Relaxed structures: Fm-3m CaF2(111) on P63/mmc BN(0001)

4 cells of CaF2(111) on 9 of BN(0001), with [1-10] along [11-20]; the film is strained by −2.2% and −2.2% in the plane and +2.4% along its normal. The learned potential PET-MAD placed the film on the substrate, for up to three pairs of terminations. DFT then relaxed up to 6 Å on each side of the interface, with the rest of the substrate held and the rest of the film rigid, and the same atoms of each slab alone.

The interface (54 B, 24 Ca, 48 F and 54 N atoms), relaxed in r2SCAN+rVV10:
180
Lattice="7.5069 0 0 -3.7534 6.5011 0 0 0 50.4" pbc="T T F"
N 1.268 0.723 6.585
N 3.77 0.723 6.585
N 6.272 0.723 6.585
B 0.017 1.445 6.585
B 2.519 1.445 6.585
B 5.021 1.445 6.585
N 0.016 2.89 6.585
N 2.519 2.89 6.585
N 5.021 2.89 6.585
B -1.234 3.612 6.585
B 1.268 3.612 6.585
B 3.77 3.612 6.585
N -1.235 5.057 6.585
N 1.268 5.057 6.585
N 3.77 5.057 6.585
B -2.486 5.779 6.585
B 0.017 5.779 6.585
B 2.519 5.779 6.585
B 1.242 0.713 9.908
B 3.744 0.713 9.908
B 6.246 0.713 9.908
N -0.01 1.436 9.908
N 2.493 1.436 9.908
N 4.995 1.436 9.908
B -0.01 2.88 9.908
B 2.493 2.88 9.908
B 4.995 2.88 9.908
N -1.261 3.603 9.908
N 1.241 3.603 9.908
N 3.744 3.603 9.908
B -1.261 5.047 9.908
B 1.242 5.047 9.908
B 3.744 5.047 9.908
N -2.512 5.77 9.908
N -0.01 5.77 9.908
N 2.492 5.77 9.908
N 1.251 0.722 13.277
N 3.753 0.722 13.277
N 6.256 0.722 13.277
B 0 1.445 13.277
B 2.502 1.445 13.277
B 5.005 1.445 13.277
N 0 2.889 13.277
N 2.502 2.889 13.277
N 5.005 2.889 13.277
B -1.251 3.612 13.277
B 1.251 3.612 13.277
B 3.753 3.612 13.277
N -1.251 5.056 13.277
N 1.251 5.056 13.277
N 3.753 5.056 13.277
B -2.502 5.779 13.277
B 0 5.779 13.277
B 2.502 5.779 13.277
B 1.251 0.722 16.512
B 3.753 0.722 16.512
B 6.256 0.722 16.512
N 0 1.445 16.512
N 2.502 1.445 16.512
N 5.005 1.445 16.512
B 0 2.889 16.512
B 2.502 2.889 16.512
B 5.005 2.889 16.512
N -1.251 3.612 16.512
N 1.251 3.612 16.512
N 3.753 3.612 16.512
B -1.251 5.056 16.512
B 1.251 5.056 16.512
B 3.753 5.056 16.512
N -2.502 5.779 16.512
N 0 5.779 16.512
N 2.502 5.779 16.512
N 1.248 0.725 19.843
N 3.751 0.725 19.844
N 6.253 0.725 19.843
B -0.003 1.447 19.843
B 2.499 1.447 19.843
B 5.002 1.447 19.843
N -0.003 2.891 19.843
N 2.5 2.891 19.84
N 5.002 2.892 19.843
B -1.254 3.614 19.844
B 1.248 3.614 19.842
B 3.751 3.614 19.842
N -1.254 5.059 19.847
N 1.248 5.059 19.843
N 3.75 5.059 19.843
B -2.505 5.781 19.844
B -0.002 5.781 19.844
B 2.499 5.781 19.843
N 2.486 1.449 23.118
B 2.486 2.893 23.093
N 1.236 3.614 23.111
N 3.736 3.614 23.107
B 1.237 0.727 23.173
B 3.735 0.727 23.172
B 6.239 0.725 23.206
N -0.015 1.448 23.19
N 4.987 1.448 23.187
B -0.014 2.893 23.171
B 4.985 2.893 23.167
N -1.268 3.613 23.212
B -1.268 5.059 23.213
B 1.236 5.056 23.166
B 3.736 5.057 23.164
N -2.52 5.782 23.214
N -0.016 5.782 23.216
N 2.486 5.78 23.181
F 2.462 0.67 26.076
F 6.216 0.67 26.065
F 0.586 3.919 26.075
F 4.339 3.92 26.075
Ca -1.291 2.838 26.891
Ca 2.462 2.836 26.903
Ca -3.167 6.087 26.891
Ca 0.585 6.087 26.891
F 0.584 1.752 27.722
F 4.341 1.752 27.721
F -1.291 5.004 27.72
F 2.462 5.005 27.721
F -1.291 2.837 29.264
F 2.462 2.836 29.265
F -3.168 6.087 29.264
F 0.585 6.087 29.264
Ca 0.585 1.752 30.081
Ca 4.34 1.752 30.081
Ca -1.291 5.003 30.081
Ca 2.462 5.004 30.081
F 2.462 0.669 30.904
F 6.216 0.669 30.904
F 0.586 3.92 30.904
F 4.339 3.92 30.904
F 0.585 1.752 32.459
F 4.338 1.752 32.459
F -1.292 5.003 32.459
F 2.462 5.003 32.459
Ca 2.462 0.669 33.279
Ca 6.215 0.669 33.279
Ca 0.585 3.92 33.279
Ca 4.338 3.92 33.279
F -1.292 2.836 34.099
F 2.462 2.836 34.099
F -3.169 6.087 34.099
F 0.585 6.087 34.099
F 2.462 0.669 35.666
F 6.215 0.669 35.666
F 0.585 3.919 35.666
F 4.338 3.919 35.666
Ca -1.292 2.836 36.487
Ca 2.462 2.836 36.487
Ca -3.169 6.087 36.487
Ca 0.585 6.087 36.487
F 0.585 1.752 37.307
F 4.338 1.752 37.307
F -1.292 5.003 37.307
F 2.462 5.003 37.307
F -1.291 2.835 38.873
F 2.462 2.835 38.873
F -3.168 6.085 38.873
F 0.585 6.085 38.873
Ca 0.583 1.752 39.701
Ca 4.336 1.752 39.701
Ca -1.294 5.003 39.701
Ca 2.459 5.003 39.701
F 2.463 0.669 40.519
F 6.216 0.669 40.519
F 0.586 3.92 40.519
F 4.339 3.92 40.519
F 0.587 1.752 42.063
F 4.341 1.752 42.063
F -1.289 5.003 42.063
F 2.464 5.003 42.063
Ca 2.463 0.667 42.891
Ca 6.216 0.667 42.891
Ca 0.586 3.918 42.891
Ca 4.339 3.918 42.891
F -1.289 2.838 43.742
F 2.464 2.838 43.742
F -3.166 6.088 43.742
F 0.588 6.088 43.742

The strained slab of Fm-3m CaF2(111) alone (24 Ca and 48 F atoms), relaxed in r2SCAN+rVV10:
72
Lattice="7.5069 0 0 -3.7534 6.5011 0 0 0 30.72" pbc="T T F"
F 2.462 0.667 6.526
F 6.216 0.667 6.525
F 0.586 3.918 6.525
F 4.339 3.918 6.526
Ca -1.291 2.834 7.365
Ca 2.462 2.834 7.365
Ca -3.168 6.085 7.365
Ca 0.586 6.085 7.365
F 0.585 1.751 8.189
F 4.339 1.751 8.189
F -1.291 5.001 8.189
F 2.462 5.001 8.189
F -1.293 2.834 9.732
F 2.461 2.834 9.732
F -3.17 6.085 9.732
F 0.584 6.085 9.732
Ca 0.584 1.751 10.555
Ca 4.337 1.751 10.555
Ca -1.293 5.001 10.555
Ca 2.46 5.001 10.555
F 2.46 0.667 11.374
F 6.214 0.667 11.374
F 0.583 3.918 11.374
F 4.337 3.918 11.374
F 0.581 1.751 12.935
F 4.335 1.751 12.935
F -1.295 5.001 12.935
F 2.458 5.001 12.935
Ca 2.458 0.667 13.756
Ca 6.211 0.667 13.756
Ca 0.581 3.918 13.756
Ca 4.335 3.918 13.756
F -1.295 2.834 14.576
F 2.458 2.834 14.576
F -3.172 6.085 14.576
F 0.581 6.085 14.576
F 2.458 0.667 16.143
F 6.212 0.667 16.143
F 0.581 3.918 16.143
F 4.335 3.918 16.143
Ca -1.296 2.834 16.964
Ca 2.458 2.834 16.964
Ca -3.172 6.085 16.964
Ca 0.581 6.085 16.964
F 0.581 1.751 17.784
F 4.335 1.751 17.784
F -1.295 5.001 17.784
F 2.458 5.001 17.784
F -1.295 2.833 19.35
F 2.458 2.833 19.35
F -3.172 6.083 19.35
F 0.582 6.083 19.35
Ca 0.579 1.751 20.177
Ca 4.332 1.751 20.177
Ca -1.298 5.001 20.177
Ca 2.456 5.001 20.177
F 2.459 0.667 20.996
F 6.213 0.667 20.996
F 0.582 3.918 20.996
F 4.336 3.918 20.996
F 0.584 1.75 22.539
F 4.337 1.75 22.539
F -1.293 5.001 22.539
F 2.46 5.001 22.539
Ca 2.459 0.665 23.367
Ca 6.213 0.665 23.367
Ca 0.582 3.916 23.367
Ca 4.336 3.916 23.367
F -1.293 2.836 24.218
F 2.461 2.836 24.218
F -3.169 6.086 24.218
F 0.584 6.086 24.218
